Computed properties of GeNbF6 (Fm-3m)

GeNbF6 was derived from PbNbF6 (Fm-3m; itself a constructed crystal) by replacing Pb by Sr, then replacing Sr by Ge.

VASP relaxed the cell in r2SCAN, with PBE PAW potentials (F, Ge_d, Nb_sv), a 520 eV cutoff, Gaussian smearing of 0.1 eV. A copy was also relaxed with the machine-learned potential PET-MAD-S 1.6.

Computing times, on virtual CPUs of a shared Intel Xeon server
Method | k-points | One run
r2SCAN (VASP) | 7×7×7 | not given
r2SCAN (GPAW) | 7×7×7 | 4.3 min on 8 CPUs
rSCAN (VASP) | 7×7×7 | not given
PET-MAD-S 1.6 | n/a | under 1 s on 1 CPU
PBEsol+DMFT (w2dynamics) | 10×10×10 | not given
One run is the wall time to compute the 8-atom cell from scratch, at fixed geometry with those k-points, plus any analysis of its bands, orbitals and charges, which differs between methods. DMFT's k-points and times are for primitive cells, which can have fewer atoms, and one run covers its bands and all the iterations of its loop.

A machine-learned potential finds that this structure, once disturbed, distorts and gains at least 17 meV per atom. The density of states is a broadened average over interpolated bands, and can be 20% or more from the value at the Fermi level itself. A review of the runs doubts the density of states, as the average over energy may be far from the value at the Fermi level itself, and can even change the other way.

data_GeNbF6
_symmetry_space_group_name_H-M 'Fm-3m'
_symmetry_Int_Tables_number 225
_cell_length_a 8.42
_cell_length_b 8.42
_cell_length_c 8.42
_cell_angle_alpha 90
_cell_angle_beta 90
_cell_angle_gamma 90
loop_
_atom_site_label
_atom_site_fract_x
_atom_site_fract_y
_atom_site_fract_z
F1 0 0 0.2646
Nb1 0 0 0.5
Ge1 0 0 0

Property | r2SCAN | PET-MAD-S 1.6
Formation energy (eV/atom) | −2.700 | −2.711
Volume per atom (Å³) | 18.65 | 18.92
Bulk modulus (GPa) | n/a | 62
Density of states at E_F (states/eV per atom) | 1.81 | n/a

It has no band gap in r2SCAN, and the states at the Fermi level are mainly Nb d. The hybrid HSE06 in the program VASP has no result, as it failed a test of convergence. Dynamical mean-field theory (PBEsol+DMFT in w2dynamics; U = 3.1 eV and J = 0.48 eV on Nb d; a static U of 12 eV on F p) describes the paramagnet at 600 K. Such results depend on U and J, and a gap is typically 0.6 eV off. The paramagnet is an insulator, whose states are 85% Nb d just below the gap and 88% just above. It has a gap of about 1.1 eV and unscreened d moments of up to 0.9 μB.

At 0 K, PET-MAD-S 1.6 finds it unstable, with imaginary vibration at the zone centre (down to 38i cm⁻¹).